Relaxed structures: LaFe2PN

Films of LaFe2PN with (100) faces were cut to different thicknesses. Each has the bulk's composition, and bare surfaces. Indices refer to the conventional cell of the ordered crystal (Cmcm). The in-plane lattice was held at the bulk's, and all atoms relaxed.

LaFe2PN (Cmcm), relaxed in r2SCAN+rVV10:
{"group": "Cmcm", "cell": {"a": 3.76, "b": 10.533, "c": 6.703}, "sites": [["Fe", "8f", 0, 0.1661, 0.5551], ["La", "4c", 0, 0.4491, 0.75], ["N", "4a", 0, 0, 0], ["P", "4c", 0, 0.2736, 0.25]]}

The (100) surface of LaFe2PN (Cmcm), 3.7 Å film, relaxed in r2SCAN:
20
Lattice="10.5572 0 0 0 6.7244 0 0 0 14.8693" pbc="T T F"
La 9.948 1.681 6.423
La 0.61 5.043 6.423
P 2.493 1.681 6.452
P 8.064 5.043 6.452
N 5.279 0 6.609
N 5.279 3.362 6.609
Fe 6.924 0.292 6.873
Fe 6.924 3.07 6.873
Fe 3.633 3.654 6.873
Fe 3.633 6.433 6.873
Fe 1.646 0.292 7.997
Fe 1.646 3.07 7.997
Fe 8.912 3.654 7.997
Fe 8.912 6.433 7.997
N 0 0 8.26
N 0 3.362 8.26
La 4.669 1.681 8.446
P 7.771 1.681 8.418
P 2.786 5.043 8.418
La 5.888 5.043 8.446

The (100) surface of LaFe2PN (Cmcm), 3.7 Å film, relaxed in PBEsol:
20
Lattice="10.4718 0 0 0 6.683 0 0 0 14.8693" pbc="T T F"
P 2.48 1.671 6.457
La 9.883 1.671 6.458
La 0.589 5.012 6.458
P 7.992 5.012 6.457
N 5.236 0 6.561
N 5.236 3.341 6.561
Fe 6.871 0.3 6.853
Fe 6.871 3.041 6.853
Fe 3.6 3.642 6.853
Fe 3.6 6.383 6.853
Fe 1.636 0.3 8.016
Fe 1.636 3.041 8.016
Fe 8.836 3.642 8.016
Fe 8.836 6.383 8.016
N 0 0 8.308
N 0 3.341 8.308
La 4.647 1.671 8.412
P 7.716 1.671 8.412
P 2.756 5.012 8.412
La 5.825 5.012 8.412

The (100) surface of LaFe2PN (Cmcm), 3.7 Å film, relaxed in r2SCAN+rVV10:
20
Lattice="10.5326 0 0 0 6.7027 0 0 0 14.8693" pbc="T T F"
P 2.487 1.676 6.44
La 9.918 1.676 6.419
La 0.615 5.027 6.419
P 8.045 5.027 6.44
N 5.266 0 6.608
N 5.266 3.351 6.608
Fe 6.91 0.298 6.873
Fe 6.91 3.053 6.873
Fe 3.623 3.649 6.873
Fe 3.623 6.405 6.873
Fe 1.644 0.298 7.996
Fe 1.644 3.053 7.996
Fe 8.889 3.649 7.996
Fe 8.889 6.405 7.996
N 0 0 8.262
N 0 3.351 8.262
P 7.754 1.676 8.429
P 2.779 5.027 8.429
La 4.652 1.676 8.45
La 5.881 5.027 8.45

The (100) surface of LaFe2PN (Cmcm), 5.6 Å film, relaxed in r2SCAN:
30
Lattice="10.5572 0 0 0 6.7244 0 0 0 16.7386" pbc="T T F"
N 5.279 0 6.41
N 5.279 3.362 6.41
La 9.985 1.681 6.547
La 0.572 5.043 6.547
P 2.438 1.681 6.567
P 8.119 5.043 6.567
Fe 6.941 0.305 6.681
Fe 6.941 3.057 6.681
Fe 3.616 3.667 6.681
Fe 3.616 6.42 6.681
N 0 0 8.369
Fe 1.774 0.346 8.369
La 4.756 1.681 8.369
P 7.646 1.681 8.369
Fe 1.774 3.016 8.369
N 0 3.362 8.369
Fe 8.783 3.708 8.369
P 2.911 5.043 8.369
La 5.801 5.043 8.369
Fe 8.783 6.379 8.369
Fe 6.941 0.305 10.057
Fe 6.941 3.057 10.057
Fe 3.616 3.667 10.057
Fe 3.616 6.42 10.057
P 2.438 1.681 10.171
La 9.985 1.681 10.192
La 0.572 5.043 10.192
P 8.119 5.043 10.171
N 5.279 0 10.329
N 5.279 3.362 10.329

The (100) surface of LaFe2PN (Cmcm), 5.6 Å film, relaxed in PBEsol:
30
Lattice="10.4718 0 0 0 6.683 0 0 0 16.7386" pbc="T T F"
N 5.236 0 6.405
N 5.236 3.341 6.405
P 2.425 1.671 6.573
La 9.899 1.671 6.56
La 0.572 5.012 6.56
P 8.046 5.012 6.573
Fe 6.893 0.313 6.678
Fe 6.893 3.029 6.678
Fe 3.579 3.654 6.678
Fe 3.579 6.37 6.678
N 0 0 8.369
Fe 1.756 0.355 8.369
La 4.717 1.671 8.369
P 7.584 1.671 8.369
Fe 1.756 2.986 8.369
N 0 3.341 8.369
Fe 8.716 3.697 8.369
P 2.888 5.012 8.369
La 5.754 5.012 8.369
Fe 8.716 6.328 8.369
Fe 6.893 0.313 10.06
Fe 6.893 3.029 10.06
Fe 3.579 3.654 10.06
Fe 3.579 6.37 10.06
P 2.425 1.671 10.165
La 9.899 1.671 10.178
La 0.572 5.012 10.178
P 8.046 5.012 10.165
N 5.236 0 10.333
N 5.236 3.341 10.333

The (100) surface of LaFe2PN (Cmcm), 5.6 Å film, relaxed in r2SCAN+rVV10:
30
Lattice="10.5326 0 0 0 6.7027 0 0 0 16.7386" pbc="T T F"
N 5.266 0 6.409
N 5.266 3.351 6.409
La 9.957 1.676 6.545
La 0.576 5.027 6.545
P 2.431 1.676 6.565
P 8.102 5.027 6.565
Fe 6.928 0.309 6.677
Fe 6.928 3.042 6.677
Fe 3.605 3.66 6.677
Fe 3.605 6.394 6.677
N 0 0 8.369
Fe 1.771 0.346 8.369
La 4.742 1.676 8.369
P 7.627 1.676 8.369
Fe 1.771 3.005 8.369
N 0 3.351 8.369
Fe 8.762 3.698 8.369
P 2.906 5.027 8.369
La 5.79 5.027 8.369
Fe 8.762 6.356 8.369
Fe 6.928 0.309 10.062
Fe 6.928 3.042 10.062
Fe 3.605 3.66 10.062
Fe 3.605 6.394 10.062
P 2.431 1.676 10.174
La 9.957 1.676 10.193
La 0.576 5.027 10.193
P 8.102 5.027 10.174
N 5.266 0 10.33
N 5.266 3.351 10.33

The (100) surface of LaFe2PN (Cmcm), 7.5 Å film, relaxed in r2SCAN:
40
Lattice="10.5572 0 0 0 6.7244 0 0 0 18.6078" pbc="T T F"
N 5.279 0 6.444
N 5.279 3.362 6.444
La 9.973 1.681 6.489
La 0.584 5.043 6.489
P 2.461 1.681 6.568
P 8.097 5.043 6.568
Fe 6.936 0.319 6.707
Fe 6.936 3.043 6.707
Fe 3.621 3.682 6.707
Fe 3.621 6.405 6.707
N 0 0 8.218
N 0 3.362 8.218
Fe 1.77 0.36 8.322
Fe 1.77 3.002 8.322
Fe 8.787 3.722 8.322
Fe 8.787 6.364 8.322
La 4.759 1.681 8.388
P 7.664 1.681 8.388
P 2.893 5.043 8.388
La 5.798 5.043 8.388
P 2.385 1.681 10.22
La 10.038 1.681 10.22
La 0.519 5.043 10.22
P 8.172 5.043 10.22
Fe 7.049 0.36 10.286
Fe 7.049 3.002 10.286
Fe 3.508 3.722 10.286
Fe 3.508 6.364 10.286
N 5.279 0 10.39
N 5.279 3.362 10.39
Fe 1.658 0.319 11.901
Fe 1.658 3.043 11.901
Fe 8.9 3.682 11.901
Fe 8.9 6.405 11.901
P 7.739 1.681 12.039
P 2.818 5.043 12.039
La 4.695 1.681 12.119
La 5.863 5.043 12.119
N 0 0 12.164
N 0 3.362 12.164

The (100) surface of LaFe2PN (Cmcm), 7.5 Å film, relaxed in PBEsol:
40
Lattice="10.4718 0 0 0 6.683 0 0 0 18.6078" pbc="T T F"
N 5.236 0 6.442
N 5.236 3.341 6.442
La 9.886 1.671 6.509
La 0.586 5.012 6.509
P 2.435 1.671 6.576
P 8.037 5.012 6.576
Fe 6.887 0.332 6.71
Fe 6.887 3.01 6.71
Fe 3.585 3.673 6.71
Fe 3.585 6.351 6.71
N 0 0 8.233
N 0 3.341 8.233
Fe 1.751 0.363 8.334
Fe 1.751 2.979 8.334
Fe 8.721 3.704 8.334
Fe 8.721 6.32 8.334
La 4.72 1.671 8.386
P 7.602 1.671 8.404
P 2.87 5.012 8.404
La 5.752 5.012 8.386
P 2.366 1.671 10.204
La 9.956 1.671 10.222
La 0.516 5.012 10.222
P 8.106 5.012 10.204
Fe 6.987 0.363 10.274
Fe 6.987 2.979 10.274
Fe 3.485 3.704 10.274
Fe 3.485 6.32 10.274
N 5.236 0 10.375
N 5.236 3.341 10.375
Fe 1.651 0.332 11.898
Fe 1.651 3.01 11.898
Fe 8.821 3.673 11.898
Fe 8.821 6.351 11.898
P 7.671 1.671 12.032
P 2.801 5.012 12.032
La 4.65 1.671 12.099
La 5.822 5.012 12.099
N 0 0 12.166
N 0 3.341 12.166

The (100) surface of LaFe2PN (Cmcm), 7.5 Å film, relaxed in r2SCAN+rVV10:
40
Lattice="10.5326 0 0 0 6.7027 0 0 0 18.6078" pbc="T T F"
N 5.266 0 6.445
N 5.266 3.351 6.445
La 9.943 1.676 6.488
La 0.59 5.027 6.488
P 2.452 1.676 6.566
P 8.08 5.027 6.566
Fe 6.922 0.323 6.707
Fe 6.922 3.028 6.707
Fe 3.61 3.675 6.707
Fe 3.61 6.379 6.707
N 0 0 8.221
N 0 3.351 8.221
Fe 1.768 0.36 8.324
Fe 1.768 2.991 8.324
Fe 8.765 3.711 8.324
Fe 8.765 6.343 8.324
La 4.747 1.676 8.391
P 7.644 1.676 8.393
P 2.889 5.027 8.393
La 5.786 5.027 8.391
P 2.378 1.676 10.215
La 10.013 1.676 10.217
La 0.52 5.027 10.217
P 8.155 5.027 10.215
Fe 7.034 0.36 10.283
Fe 7.034 2.991 10.283
Fe 3.498 3.711 10.283
Fe 3.498 6.343 10.283
N 5.266 0 10.387
N 5.266 3.351 10.387
Fe 1.656 0.323 11.901
Fe 1.656 3.028 11.901
Fe 8.877 3.675 11.901
Fe 8.877 6.379 11.901
P 7.719 1.676 12.042
P 2.814 5.027 12.042
La 4.676 1.676 12.119
La 5.856 5.027 12.119
N 0 0 12.163
N 0 3.351 12.163
